Relaxed structures from a DFT study of the aqueous cleavage of the Ge-Si bond of GeH(OH)2-SiH3 (a cluster model of SiGe) by OH⁻; 3 further explicit waters

They can include metastable forms and fragments. Learned potentials proposed many of the starting structures.

The reactants' complex (1 Ge, 13 H, 6 O and 1 Si atoms, charge -1, singlet), relaxed in B3LYP-D4 in a continuum of water:
21
pbc="F F F"
O -1.541 0.14 -0.722
Ge -0.683 -1.303 0.05
O 0.488 -0.716 1.223
Si 0.408 -2.503 -1.724
O -2.455 1.741 1.357
O 0.511 1.604 -1.923
O -0.419 0.862 3.069
O 2.188 0.853 0.078
H -0.884 0.699 -1.201
H -1.87 -2.032 0.727
H -0.049 0.234 2.353
H 1.456 -1.642 -2.334
H -0.557 -2.898 -2.784
H 1.059 -3.733 -1.198
H -1.77 1.51 2.025
H 1.181 1.379 -1.223
H 0.384 2.561 -1.851
H 0.27 1.53 3.2
H -2.188 1.204 0.574
H 1.547 0.2 0.544
H 2.923 0.309 -0.241

The products' complex (1 Ge, 13 H, 6 O and 1 Si atoms, charge -1, singlet), relaxed in B3LYP-D4 in a continuum of water:
21
pbc="F F F"
O 0.461 -1.73 0.755
Ge 1.546 -1.043 -0.517
O 0.887 0.339 -1.323
Si -0.623 1.316 2.302
O -2.201 -1.641 -0.06
O 1.762 2.725 -0.665
O -1.627 0.253 -1.907
O 1.694 -2.332 -1.804
H -0.491 -1.71 0.491
H 2.901 -0.864 0.185
H -1.327 1.291 1
H -0.997 0.126 3.102
H 0.843 1.338 2.085
H -1.019 2.54 3.045
H -2.078 -0.939 -0.754
H 1.434 1.795 -0.887
H 1.879 2.719 0.296
H -0.624 0.285 -1.708
H -1.699 -0.076 -2.815
H -2.756 -1.228 0.619
H 2.034 -3.166 -1.441

An intermediate (1 Ge, 13 H, 6 O and 1 Si atoms, charge -1, singlet), relaxed in B3LYP-D4 in a continuum of water:
21
pbc="F F F"
O -0.655 -0.52 -1.206
Ge 0.638 0.406 -0.236
O 1.824 -1.204 -0.294
Si 2.094 1.784 -1.547
O -0.722 1.82 0.063
O 0.349 -2.979 1.175
O -2.453 0.962 1.889
O -2.188 -1.617 0.814
H -0.248 -1.312 -1.59
H 0.684 0.256 1.299
H 2.066 -1.469 -1.194
H 2.885 0.971 -2.51
H 1.327 2.803 -2.313
H 3.05 2.502 -0.66
H -1.124 2.136 -0.76
H -0.531 -2.549 1.159
H 0.915 -2.384 0.618
H -1.816 1.328 1.203
H -2.028 1.134 2.742
H -2.333 -0.798 1.339
H -1.733 -1.268 0.01

An intermediate (1 Ge, 13 H, 6 O and 1 Si atoms, charge -1, singlet), relaxed in B3LYP-D4 in a continuum of water:
21
pbc="F F F"
O 0.729 -1.892 0.484
Ge 1.943 -0.637 0.091
O 1.154 0.978 0.176
Si -0.583 1.152 2.963
O -0.942 0.967 -1.547
O 0.386 -0.608 -3.351
O -1.865 -0.964 0.228
O 2.496 -0.815 -1.597
H -0.203 -1.58 0.359
H 3.156 -0.802 0.999
H 0.684 1.111 1.071
H -1.886 0.376 2.715
H -0.185 0.399 4.229
H -1.235 2.347 3.654
H -0.17 1.114 -0.939
H -0.184 -0.027 -2.79
H -0.096 -1.447 -3.411
H -1.7 -0.25 -0.429
H -1.931 -0.491 1.079
H -1.317 1.841 -1.733
H 1.749 -0.772 -2.248
